Relaxed structures: I-42m Ag2ZnSnS4(001) on R-3 YI3(0001)

5 cells of Ag2ZnSnS4(001) on 3 of YI3(0001), with [1-10] along [1-210]; the film is strained by +1.2% and −2.6% in the plane and +0.8% along its normal. The learned potential PET-MAD placed the film on the substrate, for up to three pairs of terminations. DFT then relaxed up to 6 Å on each side of the interface, with the rest of the substrate held and the rest of the film rigid, and the same atoms of each slab alone.

The interface (40 Ag, 54 I, 80 S, 20 Sn, 18 Y and 20 Zn atoms), relaxed in r2SCAN+rVV10:
232
Lattice="7.5077 0 0 -3.7538 19.5056 0 0 0 56" pbc="T T F"
I 6.333 2.163 6.732
I 2.461 4.402 6.734
I 6.213 6.431 6.737
I 2.579 8.665 6.732
I -1.293 10.904 6.734
I 2.459 12.933 6.737
I -1.175 15.167 6.732
I 2.461 17.406 6.734
I -1.295 19.435 6.737
Y -0.007 4.33 8.487
Y 3.748 6.497 8.494
Y 3.747 10.832 8.487
Y -0.006 12.999 8.494
Y -0.006 17.334 8.487
Y 3.748 19.501 8.494
I 1.173 2.166 10.242
I 5.04 4.397 10.244
I 1.287 6.433 10.245
I 4.927 8.668 10.242
I 1.286 10.899 10.244
I -2.467 12.934 10.245
I 1.173 15.17 10.242
I -2.468 17.401 10.244
I 1.287 19.436 10.245
I 2.575 0.005 13.695
I 6.215 2.228 13.695
I 2.471 4.269 13.695
I -1.178 6.507 13.695
I 2.461 8.73 13.695
I -1.283 10.771 13.695
I 2.575 13.009 13.695
I -1.292 15.232 13.695
I 2.471 17.272 13.695
Y 0 4.335 15.44
Y 3.754 10.836 15.44
Y 0 17.338 15.44
Y 3.754 2.167 15.458
Y 0 8.669 15.458
Y 3.754 15.171 15.458
I 1.283 2.233 17.203
I 5.046 4.274 17.203
I 1.178 6.496 17.203
I 5.037 8.735 17.203
I 1.293 10.776 17.203
I 4.932 12.998 17.203
I 1.283 15.237 17.203
I -2.461 17.278 17.203
I 1.178 19.5 17.203
I 2.429 0.101 20.57
I 6.17 2.126 20.608
I 2.529 4.343 20.614
I 6.228 6.548 20.638
I 2.475 8.583 20.611
I -1.155 10.878 20.647
I 2.557 17.316 20.643
I 2.47 13.056 20.681
I -1.247 15.101 20.662
Y 7.489 0.042 22.335
Y 3.697 2.179 22.377
Y 3.749 6.459 22.38
Y 0.019 8.68 22.357
Y 3.781 15.162 22.396
Y 0.008 13.009 22.459
I 4.996 8.678 23.996
I -2.474 17.396 24.006
I 1.215 19.455 24.026
I 1.246 2.11 24.134
I 4.905 4.296 24.142
I 1.294 6.606 24.154
I 1.19 10.811 24.188
I -2.439 13.134 24.2
I 1.341 15.093 24.25
Ag 1.292 13.047 26.482
Ag 5.064 1.1 26.786
Ag 1.279 5.076 26.915
Ag 5.059 8.934 27.017
Ag -2.474 16.744 26.996
S 7.254 1.127 27.617
S 2.866 1.173 27.606
S 3.494 5.037 27.611
S -0.936 5.058 27.602
S -0.212 8.942 27.611
S 2.822 8.964 27.616
S 3.407 12.824 27.608
S -0.831 12.885 27.604
S -0.239 16.743 27.608
S 2.804 16.753 27.623
Sn -0.592 3.092 29.027
Zn 3.17 3.096 28.965
Zn -0.591 7.004 28.959
Sn 3.155 7 29.039
Sn -0.537 10.927 29.019
Zn 3.179 10.904 28.968
Zn -0.586 14.801 28.967
Sn 3.141 14.777 29.035
Sn -0.57 18.715 29.028
Zn 3.175 18.695 28.969
S 1.361 3.124 30.441
S 4.97 3.081 30.447
S 5.113 7.023 30.444
S 5.007 10.888 30.425
S -2.404 14.821 30.436
S -2.522 18.685 30.443
S 1.203 6.976 30.451
S 1.392 10.922 30.46
S 1.2 14.785 30.463
S 1.376 18.73 30.45
Ag 5.053 1.15 32.044
Ag 1.299 5.051 32.044
Ag 5.053 8.952 32.044
Ag 1.299 12.853 32.044
Ag -2.454 16.754 32.044
Ag 1.297 1.153 32.06
Ag 5.051 5.054 32.06
Ag 1.297 8.955 32.06
Ag -2.457 12.856 32.06
Ag 1.297 16.757 32.06
S 3.178 1.094 33.758
S 6.921 1.204 33.758
S -0.575 4.995 33.758
S 3.167 5.105 33.758
S 3.178 8.896 33.758
S -0.587 9.006 33.758
S -0.575 12.797 33.758
S 3.167 12.907 33.758
S 3.178 16.698 33.758
S -0.587 16.808 33.758
Zn -0.585 3.099 35.141
Sn 3.168 3.1 35.126
Sn -0.586 7.001 35.126
Zn 3.169 7 35.141
Zn -0.585 10.901 35.141
Sn 3.168 10.902 35.126
Sn -0.586 14.803 35.126
Zn 3.169 14.802 35.141
Zn -0.585 18.703 35.141
Sn 3.168 18.704 35.126
S 1.24 3.11 36.577
S 5.097 3.097 36.577
S 1.343 6.998 36.577
S 4.994 7.011 36.577
S 1.24 10.912 36.577
S 5.097 10.899 36.577
S -2.514 14.813 36.577
S 1.344 14.8 36.577
S -2.41 18.701 36.577
S 1.24 18.715 36.577
Ag 1.299 1.15 38.169
Ag 5.051 1.153 38.184
Ag 1.297 5.054 38.184
Ag 5.053 5.051 38.169
Ag 1.299 8.952 38.169
Ag 5.051 8.955 38.184
Ag -2.455 12.853 38.169
Ag 1.297 12.856 38.184
Ag -2.457 16.757 38.184
Ag 1.299 16.754 38.169
S 6.932 1.094 39.883
S 3.167 1.204 39.882
S 3.178 4.995 39.883
S -0.587 5.105 39.882
S -0.575 8.896 39.883
S 3.167 9.006 39.882
S 3.178 12.797 39.883
S -0.587 12.907 39.882
S -0.575 16.698 39.883
S 3.167 16.808 39.882
Sn -0.586 3.1 41.251
Zn 3.169 3.099 41.265
Zn -0.585 7 41.265
Sn 3.168 7.001 41.251
Sn -0.586 10.902 41.251
Zn 3.169 10.901 41.265
Zn -0.585 14.802 41.265
Sn 3.168 14.803 41.251
Sn -0.586 18.704 41.251
Zn 3.169 18.703 41.265
S 1.344 3.097 42.701
S 4.994 3.11 42.702
S 1.24 7.011 42.702
S 5.097 6.998 42.701
S 1.344 10.899 42.701
S 4.994 10.912 42.702
S -2.41 14.8 42.701
S 1.24 14.813 42.702
S -2.514 18.715 42.702
S 1.343 18.701 42.701
Ag 5.053 1.15 44.294
Ag 1.297 1.153 44.309
Ag 1.299 5.051 44.294
Ag 5.051 5.054 44.309
Ag 1.297 8.955 44.309
Ag 5.053 8.952 44.294
Ag -2.457 12.856 44.309
Ag 1.299 12.853 44.294
Ag -2.454 16.754 44.294
Ag 1.297 16.757 44.309
S 3.155 1.108 46.011
S 6.947 1.226 46.011
S -0.599 5.01 46.011
S 3.193 5.127 46.011
S 3.155 8.911 46.011
S -0.561 9.028 46.011
S -0.599 12.812 46.011
S 3.193 12.929 46.011
S 3.155 16.713 46.011
S -0.561 16.83 46.011
Zn -0.586 3.117 47.437
Sn 3.167 3.117 47.38
Sn -0.586 7.018 47.38
Zn 3.168 7.018 47.437
Zn -0.586 10.919 47.437
Sn 3.167 10.919 47.38
Sn -0.586 14.82 47.38
Zn 3.168 14.82 47.437
Zn -0.586 18.721 47.437
Sn 3.167 18.722 47.38
S 5.072 2.794 48.869
S 1.264 3.454 48.869
S 1.318 6.695 48.869
S 5.018 7.355 48.869
S 5.072 10.596 48.869
S 1.264 11.256 48.869
S 1.318 14.498 48.869
S -2.49 15.157 48.869
S -2.436 18.399 48.869
S 1.264 19.058 48.869
Ag 1.285 1.173 49.273
Ag 5.039 5.074 49.273
Ag 1.285 8.975 49.273
Ag -2.469 12.876 49.273
Ag 1.285 16.777 49.273

The strained slab of I-42m Ag2ZnSnS4(001) alone (40 Ag, 80 S, 20 Sn and 20 Zn atoms), relaxed in r2SCAN+rVV10:
160
Lattice="7.5077 0 0 -3.7538 19.5056 0 0 0 35.84" pbc="T T F"
Ag 5.048 1.15 6.811
Ag 1.294 5.052 6.811
Ag 5.048 8.953 6.811
Ag 1.294 12.854 6.81
Ag -2.46 16.755 6.811
S 7.288 1.139 7.313
S 2.808 1.162 7.312
S 3.534 5.04 7.313
S -0.946 5.063 7.312
S -0.22 8.942 7.312
S 2.808 8.964 7.312
S 3.534 12.843 7.312
S -0.946 12.865 7.312
S -0.22 16.744 7.312
S 2.808 16.766 7.312
Sn -0.583 3.101 8.743
Zn 3.172 3.101 8.673
Zn -0.582 7.002 8.673
Sn 3.171 7.003 8.743
Sn -0.583 10.904 8.743
Zn 3.172 10.903 8.673
Zn -0.582 14.804 8.673
Sn 3.171 14.804 8.743
Sn -0.583 18.705 8.743
Zn 3.172 18.705 8.673
S 1.37 3.123 10.164
S 4.973 3.08 10.165
S 1.219 6.981 10.165
S 5.124 7.024 10.164
S 1.37 10.925 10.164
S 4.973 10.883 10.165
S -2.384 14.826 10.164
S 1.219 14.784 10.165
S -2.535 18.685 10.165
S 1.37 18.727 10.164
Ag 1.3 1.153 11.776
Ag 5.056 1.15 11.761
Ag 1.303 5.051 11.761
Ag 5.054 5.054 11.776
Ag 1.3 8.955 11.776
Ag 5.056 8.952 11.761
Ag -2.454 12.857 11.776
Ag 1.303 12.854 11.761
Ag -2.451 16.755 11.761
Ag 1.3 16.758 11.776
S 3.182 1.094 13.475
S 6.924 1.204 13.474
S -0.572 4.995 13.475
S 3.171 5.105 13.474
S 3.182 8.896 13.475
S -0.583 9.006 13.474
S -0.572 12.798 13.475
S 3.171 12.907 13.474
S 3.182 16.699 13.475
S -0.583 16.808 13.474
Sn 3.171 3.1 14.843
Sn -0.583 7.001 14.843
Sn 3.171 10.902 14.843
Sn -0.583 14.803 14.843
Sn 3.171 18.705 14.843
Zn -0.582 3.099 14.857
Zn 3.172 7 14.857
Zn -0.582 10.901 14.857
Zn 3.172 14.802 14.857
Zn -0.582 18.703 14.857
S 1.243 3.11 16.294
S 5.101 3.097 16.293
S 1.347 6.998 16.293
S 4.997 7.011 16.294
S 1.243 10.913 16.294
S 5.101 10.899 16.293
S -2.51 14.814 16.294
S 1.347 14.8 16.293
S -2.407 18.701 16.293
S 1.243 18.715 16.294
Ag 1.303 1.15 17.885
Ag 5.054 1.153 17.9
Ag 1.3 5.054 17.9
Ag 5.056 5.051 17.885
Ag 1.302 8.952 17.885
Ag 5.054 8.955 17.9
Ag -2.451 12.854 17.885
Ag 1.3 12.857 17.9
Ag -2.454 16.758 17.9
Ag 1.303 16.755 17.885
S 6.936 1.094 19.599
S 3.171 1.204 19.599
S 3.182 4.995 19.599
S -0.583 5.105 19.599
S -0.572 8.896 19.599
S 3.17 9.006 19.599
S 3.182 12.798 19.599
S -0.583 12.907 19.599
S -0.572 16.699 19.599
S 3.171 16.808 19.599
Sn -0.583 3.1 20.967
Zn 3.172 3.099 20.981
Zn -0.582 7 20.981
Sn 3.171 7.001 20.967
Sn -0.583 10.902 20.967
Zn 3.172 10.901 20.981
Zn -0.582 14.802 20.981
Sn 3.171 14.803 20.967
Sn -0.583 18.705 20.967
Zn 3.172 18.703 20.981
S 1.347 3.097 22.417
S 4.997 3.11 22.418
S 1.243 7.011 22.418
S 5.101 6.998 22.417
S 1.347 10.899 22.417
S 4.997 10.913 22.418
S -2.407 14.8 22.417
S 1.243 14.814 22.418
S -2.511 18.715 22.418
S 1.347 18.701 22.417
Ag 1.3 1.153 24.025
Ag 5.056 1.15 24.01
Ag 1.303 5.051 24.01
Ag 5.054 5.054 24.025
Ag 1.3 8.955 24.025
Ag 5.056 8.952 24.01
Ag -2.454 12.857 24.025
Ag 1.303 12.854 24.01
Ag -2.451 16.755 24.01
Ag 1.3 16.758 24.025
S 3.158 1.109 25.727
S 6.95 1.226 25.727
S -0.595 5.01 25.727
S 3.196 5.127 25.727
S 3.158 8.911 25.727
S -0.557 9.028 25.727
S -0.595 12.812 25.727
S 3.196 12.929 25.727
S 3.158 16.713 25.727
S -0.557 16.83 25.727
Sn 3.171 3.117 27.096
Sn -0.583 7.018 27.096
Sn 3.171 10.919 27.096
Sn -0.583 14.821 27.096
Sn 3.171 18.722 27.096
Zn -0.582 3.117 27.153
Zn 3.172 7.018 27.153
Zn -0.582 10.919 27.153
Zn 3.171 14.82 27.153
Zn -0.582 18.722 27.153
S 5.075 2.794 28.585
S 1.267 3.454 28.585
S 1.321 6.695 28.585
S 5.021 7.355 28.585
S 5.075 10.597 28.585
S 1.267 11.256 28.585
S 1.321 14.498 28.585
S -2.487 15.157 28.585
S -2.433 18.399 28.585
S 1.267 19.058 28.585
Ag 1.288 1.173 28.989
Ag 5.042 5.074 28.989
Ag 1.288 8.975 28.989
Ag -2.466 12.877 28.989
Ag 1.288 16.778 28.989
